Relaxed structures: Fd-3m Ge(110) on P63/mmc LiO(10-10)

4 cells of Ge(110) on 4 of LiO(10-10), with [1-10] along [1-21-3]; the film is strained by +4.6% and −0.9% in the plane and −0.8% along its normal. The learned potential PET-MAD placed the film on the substrate, for up to three pairs of terminations. DFT then relaxed up to 6 Å on each side of the interface, with the rest of the substrate held and the rest of the film rigid, and the same atoms of each slab alone.

The strained slab of Fd-3m Ge(110) alone (Ge88H8), relaxed in r2SCAN+rVV10:
96
Lattice="3.1005 7.5624 0 -9.3014 7.5624 0 0 0 34.56" pbc="T T F"
Ge -5.596 5.863 6.633
Ge -8.506 8.711 6.622
Ge -4.046 9.644 6.633
Ge -6.956 12.492 6.622
Ge 0.45 3.456 7.399
Ge 2 7.238 7.399
Ge -3.703 7.335 7.408
Ge -2.153 11.116 7.408
Ge -3.436 2.82 8.856
Ge -1.359 4.199 8.857
Ge -6.77 6.085 8.86
Ge -1.886 6.601 8.856
Ge 0.191 7.98 8.857
Ge -7.339 8.515 8.86
Ge -5.22 9.866 8.86
Ge -5.788 12.296 8.86
Ge 0.044 3.764 10.879
Ge -5.408 5.664 10.871
Ge -3.298 7.048 10.875
Ge 1.595 7.545 10.879
Ge -8.698 8.93 10.873
Ge -3.858 9.445 10.871
Ge -1.747 10.829 10.874
Ge -7.148 12.711 10.873
Ge -3.453 2.822 12.872
Ge -1.352 4.211 12.871
Ge -6.778 6.102 12.871
Ge -1.902 6.604 12.872
Ge 0.198 7.992 12.871
Ge -7.328 8.494 12.872
Ge -5.227 9.883 12.871
Ge -5.778 12.275 12.872
Ge 0.035 3.768 14.857
Ge -5.39 5.658 14.857
Ge -3.29 7.047 14.857
Ge 1.586 7.549 14.857
Ge -8.715 8.938 14.857
Ge -3.84 9.44 14.857
Ge -1.739 10.828 14.857
Ge -7.165 12.719 14.857
Ge -3.453 2.822 16.843
Ge -1.352 4.211 16.842
Ge -6.778 6.102 16.842
Ge -1.902 6.604 16.843
Ge 0.198 7.992 16.842
Ge -7.328 8.494 16.843
Ge -5.227 9.883 16.842
Ge -5.778 12.275 16.843
Ge 0.035 3.768 18.828
Ge -5.39 5.658 18.828
Ge -3.29 7.047 18.828
Ge 1.586 7.549 18.828
Ge -8.715 8.938 18.828
Ge -3.84 9.44 18.828
Ge -1.739 10.828 18.828
Ge -7.165 12.719 18.828
Ge -3.453 2.822 20.814
Ge -1.352 4.211 20.813
Ge -6.778 6.102 20.813
Ge -1.902 6.604 20.814
Ge 0.198 7.992 20.813
Ge -7.328 8.494 20.814
Ge -5.227 9.883 20.813
Ge -5.778 12.275 20.814
Ge 0.035 3.768 22.798
Ge -5.391 5.659 22.798
Ge -3.287 7.048 22.797
Ge 1.585 7.55 22.798
Ge -8.713 8.938 22.797
Ge -3.841 9.44 22.798
Ge -1.737 10.829 22.797
Ge -7.162 12.719 22.797
Ge -3.451 2.822 24.784
Ge -1.355 4.211 24.782
Ge -6.78 6.102 24.782
Ge -1.9 6.603 24.784
Ge 0.196 7.992 24.782
Ge -7.326 8.494 24.784
Ge -5.23 9.883 24.782
Ge -5.776 12.275 24.784
Ge 0.555 1.378 26.725
Ge 0.063 3.768 26.725
Ge 2.105 5.159 26.725
Ge -5.363 5.659 26.725
Ge -3.321 7.05 26.725
Ge 1.613 7.55 26.725
Ge -3.812 9.44 26.725
Ge -1.771 10.831 26.725
H -0.737 4.124 27.994
H -6.163 6.015 27.994
H -2.524 6.692 27.995
H 0.813 7.905 27.994
H -7.95 8.582 27.995
H -4.613 9.796 27.994
H -0.973 10.473 27.995
H -6.399 12.364 27.995
